Relaxed structures from a DFT study of randomly placed Si atoms on Ta sites in Ta2N (P-3m1); 3.0 per 100 lattice sites, or 5% of the Ta sites

They can include metastable forms, forms that only their symmetry keeps from distorting, and reference structures, such as a clean host or a free molecule. Many lattices were held, and may come from another functional. Learned potentials proposed many of the starting structures, and made any amorphous part.

A periodic cell (66 N, 6 Si and 126 Ta atoms), relaxed in PBEsol with the lattice free:
198
Lattice="6.0902 -5.2945 9.7429 9.1473 10.6065 0.0013 -7.6273 7.9603 9.7612" pbc="T T T"
Ta 0.03 1.758 1.233
Ta 4.67 4.413 1.24
Ta 6.12 7.077 1.186
Ta 7.648 9.715 1.242
Si 7.667 5.776 2.803
Ta 1.528 0.882 3.629
Ta 0.011 3.547 3.62
Ta 3.064 3.557 3.639
Ta 1.554 6.202 3.629
Ta 4.674 6.152 3.614
Ta 3.077 8.846 3.608
Ta 6.122 8.824 3.618
Ta 9.103 8.822 3.636
Ta 4.575 11.474 3.592
Ta 7.647 11.511 3.595
Ta 4.576 0.92 3.704
Ta 6.096 3.599 3.735
N 4.597 7.976 4.807
N 3.093 10.588 4.822
N 6.074 10.576 4.781
N 4.569 13.247 4.84
N 3.038 -0.018 4.908
N -1.531 2.65 4.863
N 1.523 2.658 4.876
N 4.574 2.672 4.928
N 7.622 2.655 4.946
N 0.001 5.328 4.861
N 3.076 5.339 4.873
N 10.636 7.945 4.875
N 1.538 7.979 4.854
N 7.602 7.971 4.884
N 9.127 10.59 4.867
N 6.074 5.325 5.015
N 9.16 5.3 5.006
Ta 1.494 -0.889 6.127
Ta -0.014 1.758 6.115
Ta 3.03 1.764 6.133
Ta -1.534 4.419 6.081
Ta 1.518 4.438 6.107
Ta -0.009 7.117 6.092
Ta 3.099 7.126 6.079
Ta 6.079 7.112 6.097
Ta 9.089 7.081 6.113
Ta 12.166 7.07 6.126
Ta 1.547 9.752 6.072
Ta 7.547 9.776 6.116
Ta 3.064 12.323 6.09
Ta 6.084 12.312 6.068
Ta 4.582 15.016 6.087
Ta 4.581 -0.894 6.156
Ta 6.096 1.768 6.175
Ta 4.524 4.428 6.184
Ta 7.617 4.454 6.164
Si 4.558 9.792 6.695
Ta -1.556 6.218 8.434
Ta -3.066 8.857 8.436
Ta 3.052 -1.754 8.501
Ta 6.132 -1.76 8.505
Ta 1.508 0.897 8.496
Ta 4.58 0.887 8.516
Ta 7.646 0.883 8.519
Ta -3.076 3.523 8.457
Ta -0.036 3.545 8.478
Ta 3.026 3.544 8.515
Ta 6.093 3.548 8.519
Ta 9.14 3.544 8.509
Ta 12.204 3.538 8.487
Ta -4.561 6.229 8.473
Ta 1.494 6.21 8.466
Ta 4.556 6.213 8.511
Ta 7.611 6.205 8.52
Ta 10.671 6.198 8.497
Ta 13.735 6.203 8.483
Ta 0.004 8.883 8.48
Ta 3.009 8.865 8.547
Ta 9.127 8.856 8.498
Ta -1.502 11.501 8.5
Ta 1.514 11.532 8.483
Ta 7.594 11.514 8.515
Ta 0.006 14.129 8.496
Ta 3.071 14.188 8.457
Ta 6.086 8.863 8.559
Ta 4.536 11.543 8.586
N -3.061 5.323 9.646
N -1.567 7.937 9.597
N 4.585 -2.646 9.735
N 3.04 0 9.74
N 1.487 2.659 9.732
N 4.566 2.655 9.75
N 10.667 2.669 9.735
N -0.042 5.32 9.697
N 3.018 5.319 9.725
N 9.139 5.32 9.739
N 12.21 5.309 9.721
N 1.464 7.92 9.731
N -4.549 7.978 9.697
N 10.66 7.954 9.73
N -1.505 13.264 9.714
N 1.536 13.294 9.691
N 0.027 15.917 9.721
N 3.079 15.946 9.712
N 7.69 -2.636 9.753
N 6.116 -0.001 9.758
N 9.198 -0.008 9.783
N -1.558 2.694 9.754
N 7.624 2.657 9.76
N 6.084 5.32 9.753
N 4.548 7.984 9.776
N 7.624 7.974 9.765
N -3.042 10.595 9.762
N 3.008 10.628 9.801
N 6.073 10.63 9.792
N 9.12 10.611 9.752
N -0.025 10.709 9.83
N 4.538 13.32 9.785
N 1.535 18.55 9.764
Ta 1.563 15.071 10.947
Ta 4.581 -0.886 10.985
Ta 7.658 -0.893 11.004
Ta -0.035 1.784 10.968
Ta 3.026 1.765 10.966
Ta 6.098 1.769 10.994
Ta 9.161 1.771 10.994
Ta 1.485 4.429 10.954
Ta 4.551 4.428 10.969
Ta 7.611 4.43 10.988
Ta 10.669 4.431 10.96
Ta -1.59 4.482 10.966
Ta -6.031 7.106 10.96
Ta -0.107 7.068 10.958
Ta 3.013 7.068 10.972
Ta 6.084 7.085 10.987
Ta 9.144 7.08 10.991
Ta 12.208 7.068 10.975
Ta -1.624 9.535 10.994
Ta 1.525 9.634 10.999
Ta -4.551 9.671 11.013
Ta 4.552 9.747 11.037
Ta 7.598 9.733 11.022
Ta 10.663 9.715 10.97
Ta 2.979 12.432 10.985
Ta 6.065 12.418 11.013
Ta 4.609 15.101 10.977
Si -0.082 11.669 11.381
Si -2.899 7.031 11.636
Ta 1.496 0.871 13.321
Ta 3.029 3.543 13.316
Ta 4.569 6.238 13.322
Ta 3.047 -1.752 13.357
Ta 4.566 0.922 13.364
Ta 0.007 3.576 13.362
Ta 6.086 3.572 13.368
Ta -4.608 6.188 13.41
Ta 1.529 6.204 13.36
Ta 7.585 6.215 13.365
Ta -0.035 8.9 13.378
Ta 3.007 8.853 13.383
Ta 6.076 8.86 13.427
Ta 9.126 8.853 13.361
Ta 4.535 11.508 13.388
Ta 7.597 11.527 13.369
Ta 2.928 14.129 13.389
Ta 6.064 14.177 13.393
Ta 1.492 11.543 13.451
Ta -1.477 6.183 13.564
N 1.508 2.66 14.528
N 3.042 5.337 14.474
N 3.036 0.025 14.584
N -1.523 2.684 14.613
N 4.546 2.707 14.598
N 6.052 5.323 14.619
N 1.522 7.958 14.6
N 7.642 7.963 14.618
N 3.03 10.609 14.647
N 6.093 10.65 14.618
N 9.133 10.628 14.607
N 4.533 13.285 14.621
N -3.096 5.317 14.665
N -1.512 7.994 14.693
N 0.339 5.148 14.839
N 4.323 7.828 14.766
Ta 0.02 1.786 15.824
Ta 2.999 1.815 15.793
Ta -1.51 4.448 15.845
Ta 4.42 4.502 15.784
Ta 6.107 7.087 15.839
Ta 4.586 9.728 15.849
Ta 7.619 9.729 15.844
Ta 0.061 7.057 15.86
Ta 1.515 9.703 15.877
Ta 3.074 12.366 15.93
Ta 6.096 12.395 15.861
Si 1.334 4.536 16.285
Si 3.303 7.249 16.268
Ta 1.554 6.232 18.241
Ta 7.628 11.523 18.216
Ta -0.043 3.572 18.253
Ta 3.036 8.883 18.255

A periodic cell (66 N, 6 Si and 126 Ta atoms), relaxed in PBEsol with the lattice free:
198
Lattice="10.6912 7.9486 -0.0314 -4.6119 7.9491 9.7273 7.6009 -7.9406 9.6803" pbc="T T T"
N 10.693 7.943 -0.022
Ta 3.06 1.762 1.246
Ta 4.586 4.409 1.25
Ta 7.64 4.431 1.239
Ta 9.185 7.051 1.242
Ta 3.051 -1.794 3.602
Ta 1.523 0.868 3.611
Ta 4.573 0.868 3.601
Ta 7.606 0.862 3.617
Ta -0.007 3.539 3.611
Ta 3.049 3.524 3.619
Ta 6.11 3.52 3.6
Ta 9.17 3.54 3.592
Ta 4.565 6.182 3.575
Ta 7.637 6.176 3.604
Ta 10.698 6.165 3.616
Ta 9.161 8.825 3.581
N 4.538 -2.678 4.811
N 10.73 2.628 4.807
N -0.002 5.311 4.848
N 3.047 5.305 4.834
N 6.099 5.292 4.829
N 9.151 5.284 4.834
N 4.56 7.953 4.812
N 7.627 7.956 4.826
N 10.682 7.951 4.821
N 9.154 10.601 4.815
N 3.048 -0.026 4.853
N 6.095 -0.004 4.856
N 1.521 2.643 4.852
N 4.604 2.616 4.855
N 7.63 2.628 4.852
N 12.443 5.141 4.967
Ta 9.213 1.78 6.047
Ta 12.371 1.756 5.968
Ta 4.588 9.732 6.038
Ta 6.037 -3.543 6.051
Ta 4.583 -0.918 6.068
Ta 7.637 -0.915 6.054
Ta 6.113 1.748 6.139
Ta -0.005 1.766 6.09
Ta 3.054 1.752 6.091
Ta -1.539 4.432 6.08
Ta 1.524 4.422 6.088
Ta 4.578 4.405 6.072
Ta 7.635 4.403 6.088
Ta 10.688 4.392 6.06
Ta 12.205 7.044 6.053
Ta -0.005 7.071 6.107
Ta 3.05 7.056 6.074
Ta 6.098 7.062 6.059
Ta 9.16 7.055 6.057
Ta 7.621 9.719 6.056
Si 13.482 4.541 6.454
Si 7.876 0.748 8.015
Si 3.323 8.739 8.081
Ta 13.73 0.876 8.32
Ta 7.585 -4.405 8.438
Ta 9.141 -1.756 8.447
Ta 10.67 0.871 8.43
Ta 16.77 0.886 8.434
Ta 9.105 3.512 8.449
Ta 12.171 3.506 8.437
Ta 15.231 3.559 8.392
Ta 4.553 6.152 8.438
Ta 7.582 6.183 8.426
Ta 10.651 6.167 8.432
Ta 6.062 8.845 8.425
Ta 9.114 8.836 8.416
Ta 7.612 11.51 8.4
Ta 6.058 14.134 8.441
Ta 12.183 -1.781 8.453
Ta 3.017 -1.748 8.472
Ta 6.067 -1.733 8.451
Ta 1.506 0.875 8.453
Ta 4.598 0.869 8.485
Ta -0.027 3.544 8.457
Ta 3.028 3.532 8.456
Ta 6.109 3.501 8.484
Ta -1.567 6.199 8.468
Ta 1.496 6.225 8.479
Ta 0.014 8.822 8.513
Ta 4.532 11.471 8.46
N 8.887 0.161 9.52
N 4.363 8.057 9.506
N 10.65 7.947 9.648
N 7.588 7.954 9.647
N 6.067 10.606 9.625
N 9.119 10.599 9.646
N 6.053 -5.27 9.694
N 9.134 -5.282 9.678
N 10.669 -2.659 9.688
N 4.552 -2.644 9.701
N 7.601 -2.621 9.679
N 13.708 -2.642 9.681
N 3.03 0.008 9.705
N 6.09 0.01 9.735
N 12.247 0.021 9.652
N 15.227 0.007 9.677
N 4.561 2.65 9.703
N 10.644 2.634 9.674
N 13.725 2.613 9.657
N 1.5 2.653 9.697
N 7.6 2.652 9.743
N -0.018 5.309 9.69
N 3.023 5.31 9.697
N 6.073 5.285 9.691
N 9.111 5.276 9.664
N 12.175 5.285 9.676
N -1.559 7.96 9.716
N 1.511 7.958 9.741
N -0.035 10.596 9.733
N 4.557 13.231 9.715
N 7.583 13.254 9.674
N 3.201 10.495 9.872
Ta 10.637 -0.856 10.847
Ta 5.989 7.121 10.82
Ta 7.603 -6.168 10.925
Ta 6.084 -3.513 10.939
Ta 9.13 -3.514 10.921
Ta 7.598 -0.852 10.935
Ta 13.71 -0.879 10.926
Ta 3.03 1.771 10.934
Ta 9.109 1.783 10.943
Ta 12.178 1.763 10.919
Ta 15.246 1.77 10.917
Ta -1.557 4.414 10.91
Ta 1.506 4.424 10.939
Ta 10.644 4.4 10.912
Ta 13.709 4.413 10.911
Ta 3.03 7.093 10.916
Ta 9.102 7.06 10.87
Ta 12.181 7.064 10.891
Ta 7.553 9.726 10.851
Ta 10.641 9.71 10.873
Ta 6.08 12.326 10.906
Ta 4.538 -0.888 10.963
Ta 6.081 1.766 10.952
Ta 4.545 4.417 10.955
Ta 7.583 4.454 10.954
Ta -3.082 7.062 10.96
Ta -0.036 7.05 10.96
Ta 1.495 9.704 10.953
Si 4.233 9.813 11.298
Ta 9.123 8.819 13.221
Ta 6.046 8.865 13.193
Ta 7.586 11.493 13.242
Ta 9.114 -1.752 13.278
Ta 6.046 -1.744 13.32
Ta 1.462 0.922 13.275
Ta 4.499 0.898 13.327
Ta 7.579 0.914 13.32
Ta 10.636 0.909 13.257
Ta 13.7 0.901 13.27
Ta -0.081 3.523 13.295
Ta 6.058 3.559 13.324
Ta 12.147 3.581 13.286
Ta 15.217 3.557 13.271
Ta 1.488 6.176 13.311
Ta 4.538 6.186 13.288
Ta 7.578 6.237 13.28
Ta 10.606 6.198 13.253
Ta 13.658 6.211 13.287
Ta 2.989 3.535 13.357
Ta 9.099 3.579 13.353
N 10.607 7.99 14.419
N 9.125 10.6 14.402
N 4.512 -2.623 14.539
N 9.128 0.03 14.536
N 10.632 2.639 14.52
N 13.697 2.676 14.492
N 3.013 5.305 14.55
N 12.123 5.353 14.536
N 4.569 7.957 14.534
N 7.569 8.002 14.459
N 2.95 0.021 14.564
N 6.051 0.019 14.559
N 7.599 2.643 14.576
N 4.549 2.664 14.56
N 6.072 5.329 14.559
N 1.212 2.525 14.721
N 9.096 5.59 14.678
Ta 13.675 4.45 15.738
Ta 12.033 7.154 15.718
Ta 4.502 -0.866 15.788
Ta 3.001 1.793 15.784
Ta 6.062 1.775 15.806
Ta 9.13 1.778 15.839
Ta 4.523 4.433 15.801
Ta 7.597 4.421 15.787
Ta 10.627 4.422 15.775
Ta 6.105 7.116 15.766
Si 10.839 9.813 16.136
Si 9.116 6.785 16.189
Ta 4.509 0.905 18.16
Ta 6.062 3.544 18.159
Ta 9.166 3.49 18.236
Ta 10.642 6.178 18.17

A periodic cell (66 N, 6 Si and 126 Ta atoms), relaxed in PBEsol with the lattice free:
198
Lattice="-6.0951 5.2982 9.7228 -10.6893 -7.953 -4.8723 3.0563 -10.5964 9.7273" pbc="T T T"
N -10.557 -8.019 -4.704
Ta -10.537 -9.775 -1.183
Ta -12.189 -7.078 -1.232
Ta -9.135 -7.092 -1.216
Ta -7.637 -4.423 -1.245
Ta -4.582 -4.411 -1.245
N -10.677 -7.978 0.004
N -12.22 -5.3 0.029
N -9.143 -5.315 0.026
N -6.112 -5.326 -0.012
N -4.57 -2.651 0.001
N -9.164 -10.613 0.124
N -7.642 -7.929 0.065
Ta -7.667 -11.479 1.246
Ta -10.694 -6.204 1.249
Ta -4.594 -6.204 1.245
Ta -6.114 -3.554 1.233
Ta -9.157 -8.815 1.275
Ta -6.145 -8.846 1.254
Ta -7.626 -6.156 1.298
Ta -9.164 -3.535 1.252
Ta -3.053 -3.535 1.269
Ta -4.634 -0.928 1.293
Ta -1.525 -0.847 1.264
Ta -9.147 -12.403 3.62
Ta -6.082 -12.371 3.592
Ta -10.688 -9.73 3.604
Ta -7.639 -9.726 3.635
Ta -4.582 -9.718 3.635
Ta -12.226 -7.063 3.586
Ta -9.161 -7.067 3.639
Ta -3.056 -7.065 3.608
Ta -13.755 -4.408 3.592
Ta -10.683 -4.42 3.618
Ta -7.638 -4.409 3.646
Ta -4.58 -4.412 3.621
Ta -1.526 -4.427 3.642
Ta -9.139 -1.75 3.625
Ta -6.105 -1.789 3.606
Ta -3.019 -1.768 3.63
Ta -4.566 0.89 3.611
Ta -7.684 -15.07 3.655
Ta -6.108 -7.07 3.65
N 0.254 -5.169 4.702
N -7.607 -13.27 4.8
N -10.693 -7.966 4.846
N -1.539 -7.96 4.827
N -12.242 -5.325 4.841
N -10.666 -2.639 4.843
N -6.094 0.013 4.823
N -6.124 -15.903 4.883
N -4.587 -13.257 4.863
N -9.17 -10.618 4.851
N -6.114 -10.625 4.869
N -3.042 -10.607 4.86
N -7.663 -7.982 4.888
N -4.578 -7.953 4.877
N -9.174 -5.3 4.88
N -6.103 -5.304 4.879
N -3.068 -5.319 4.864
N -13.763 -2.651 4.85
N -1.479 -2.654 4.852
N -7.631 -2.639 4.884
N -4.581 -2.643 4.858
N -9.139 0.013 4.871
N -3.045 0.001 4.864
N -9.142 -15.372 5.247
Ta -10.691 -11.563 6.034
Ta -12.252 -8.835 6.049
Ta -0.001 -8.802 6.038
Ta -1.503 -6.184 6.049
Ta -7.701 -16.811 6.075
Ta -6.13 -14.127 6.103
Ta -7.648 -11.548 6.082
Ta -4.577 -11.493 6.112
Ta -1.506 -11.481 6.106
Ta -9.192 -8.874 6.14
Ta -6.119 -8.859 6.113
Ta -3.049 -8.836 6.099
Ta -13.747 -6.237 6.112
Ta -10.711 -6.197 6.116
Ta -7.647 -6.207 6.104
Ta -4.574 -6.191 6.121
Ta 1.557 -6.171 6.094
Ta -0.001 -3.565 6.144
Ta -12.182 -3.543 6.066
Ta -9.167 -3.534 6.117
Ta -6.101 -3.535 6.11
Ta -3.047 -3.532 6.074
Ta -13.752 -0.892 6.11
Ta -10.683 -0.877 6.107
Ta -7.599 -0.869 6.087
Ta -4.604 -0.854 6.073
Ta -1.52 -0.899 6.108
Ta -3.105 1.774 6.082
Ta -15.165 -3.598 6.223
Si -9.13 -14.203 6.589
Si -6.357 1.994 6.55
Si -10.939 -9.865 8.001
Si 1.647 -9.389 7.965
Si -13.479 -4.583 8.058
Ta -1.546 -4.442 8.435
Ta -4.612 0.902 8.404
Ta -10.678 -15.008 8.496
Ta -7.61 -15.03 8.529
Ta -12.189 -12.361 8.472
Ta -6.102 -12.361 8.479
Ta -3.049 -12.358 8.486
Ta -9.149 -12.328 8.488
Ta 0.016 -12.326 8.52
Ta -13.699 -9.675 8.467
Ta -7.676 -9.734 8.506
Ta -4.56 -9.72 8.481
Ta -1.448 -9.732 8.498
Ta -12.222 -7.056 8.518
Ta -9.219 -7.107 8.511
Ta -6.106 -7.089 8.479
Ta -3.01 -7.085 8.459
Ta 0.093 -7.13 8.516
Ta -10.678 -4.425 8.486
Ta -7.635 -4.431 8.476
Ta -4.574 -4.44 8.48
Ta -12.244 -1.785 8.49
Ta -9.164 -1.767 8.482
Ta -6.113 -1.763 8.454
Ta -3.056 -1.783 8.451
Ta -7.66 0.893 8.494
Ta -6.103 3.625 8.555
N -11.936 -10.435 9.531
N -12.483 -5.172 9.54
N -0.016 -5.324 9.649
N -4.581 -13.255 9.724
N -10.669 -13.243 9.733
N -7.65 -13.243 9.736
N -6.113 -10.592 9.716
N -3.017 -10.587 9.708
N -10.689 -7.97 9.746
N -7.637 -7.955 9.724
N -4.557 -7.959 9.715
N -1.483 -7.952 9.73
N -13.736 -7.934 9.731
N -9.132 -5.317 9.717
N -6.113 -5.32 9.723
N -3.033 -5.327 9.718
N -10.706 -2.665 9.719
N -7.633 -2.658 9.715
N -4.582 -2.665 9.687
N -1.521 -2.676 9.69
N -9.167 -0.001 9.737
N -6.109 0.02 9.702
N -3.102 0.011 9.652
N -4.579 2.633 9.719
N -9.143 -10.615 9.776
N -0.043 -10.65 9.811
N -7.628 2.661 9.751
Ta -4.58 -11.48 10.949
Ta 0.092 -8.859 10.924
Ta -4.567 -6.197 10.949
Ta -10.712 -6.149 10.921
Ta -6.103 -3.537 10.949
Ta -3.047 -3.542 10.949
Ta -4.586 -0.912 10.919
Ta -9.166 -14.129 10.999
Ta -10.668 -11.465 10.965
Ta -7.607 -11.498 11.004
Ta -12.165 -8.819 10.965
Ta -9.168 -8.828 10.96
Ta -6.106 -8.836 10.968
Ta -3.014 -8.836 10.958
Ta -7.633 -6.195 10.989
Ta -1.488 -6.177 10.953
Ta -9.17 -3.547 10.955
Ta -7.632 -0.889 10.96
Ta -6.12 1.777 10.973
Si -4.817 0.711 12.925
Ta -12.274 -12.37 13.343
Ta -4.538 -9.711 13.346
Ta -9.143 -7.069 13.33
Ta -3.019 -7.079 13.33
Ta -7.605 -4.431 13.325
Ta -4.534 -4.416 13.304
Ta -6.1 -1.76 13.323
Ta -9.165 -12.361 13.362
Ta -10.682 -9.728 13.354
Ta -7.603 -9.707 13.353
Ta -6.058 -7.08 13.392
N -4.563 -2.624 14.527
N -9.153 -10.592 14.592
N -1.545 -7.958 14.565
N -7.633 -7.943 14.589
N -6.067 -5.292 14.564
N -3.051 -5.321 14.571
N -4.32 -8.042 14.77
Ta -2.937 -3.465 15.654
Ta -9.154 -8.832 15.834
Ta -6.083 -8.819 15.829
Ta -1.518 -6.194 15.815
Ta -4.554 -6.108 15.891
